Relaxed surfaces of NbAs (I41md)

Miller indices refer to the conventional cell with roughly a = 3.5 Å, c = 11.7 Å. A slab's termination, or an adsorbate's site, needn't be the most stable one. Unless it was free, the lattice is the bulk crystal's, which may come from another functional.

A (001) slab with H added as an adsorbate (As16HNb16), relaxed in RPBE with the first 20 atoms held:
33
Lattice="6.982 0 0 0 6.982 0 0 0 24.6121" pbc="T T F"
As 0 0 6.095
As 3.491 0 6.095
As 0 3.491 6.095
As 3.491 3.491 6.095
Nb 1.746 1.746 7.103
Nb 5.237 1.746 7.103
Nb 1.746 5.237 7.103
Nb 5.237 5.237 7.103
As 0 1.746 9.095
As 3.491 1.746 9.095
As 0 5.237 9.095
As 3.491 5.237 9.095
Nb 1.746 0 10.062
Nb 5.237 0 10.062
Nb 1.746 3.491 10.062
Nb 5.237 3.491 10.062
As 1.746 1.746 12.05
As 5.237 1.746 12.05
As 1.746 5.237 12.05
As 5.237 5.237 12.05
Nb 3.511 0.001 13.031
Nb 6.962 0.001 13.031
Nb 3.511 3.49 13.031
Nb 6.962 3.49 13.031
As 1.746 3.557 14.94
As 1.746 6.917 14.94
As 5.237 0.081 15.129
As 5.237 3.41 15.129
Nb 3.515 5.237 15.753
Nb 6.958 5.237 15.753
Nb 0.194 1.746 15.895
Nb 3.297 1.746 15.895
H 1.746 1.746 17.121

A (001) slab with H added as an adsorbate (As16HNb16), relaxed in RPBE with the first 20 atoms held:
33
Lattice="6.982 0 0 0 6.982 0 0 0 24.6121" pbc="T T F"
As 0 0 6.095
As 3.491 0 6.095
As 0 3.491 6.095
As 3.491 3.491 6.095
Nb 1.746 1.746 7.103
Nb 5.237 1.746 7.103
Nb 1.746 5.237 7.103
Nb 5.237 5.237 7.103
As 0 1.746 9.095
As 3.491 1.746 9.095
As 0 5.237 9.095
As 3.491 5.237 9.095
Nb 1.746 0 10.062
Nb 5.237 0 10.062
Nb 1.746 3.491 10.062
Nb 5.237 3.491 10.062
As 1.746 1.746 12.05
As 5.237 1.746 12.05
As 1.746 5.237 12.05
As 5.237 5.237 12.05
Nb 3.491 0.001 13.04
Nb 0 3.504 13.014
Nb 3.491 3.49 13.04
Nb 0 6.969 13.014
As 1.731 0.022 15.038
As 5.251 0.022 15.038
As 1.731 3.469 15.038
As 5.251 3.469 15.038
Nb 3.491 1.746 15.827
Nb 0 5.237 15.781
Nb 3.491 5.237 15.752
Nb 0 1.746 15.982
H 0 1.746 17.814
